Relaxed crystal structures

KNdCdTe3 (Cmcm), relaxed in r2SCAN:
{"group": "Cmcm", "cell": {"a": 4.574, "b": 15.831, "c": 12.071}, "sites": [["K", "4c", 0, 0.2452, 0.25], ["Nd", "4a", 0, 0, 0], ["Cd", "4c", 0, 0.5335, 0.25], ["Te", "4c", 0, 0.9227, 0.25], ["Te", "8f", 0, 0.3663, 0.5585]]}
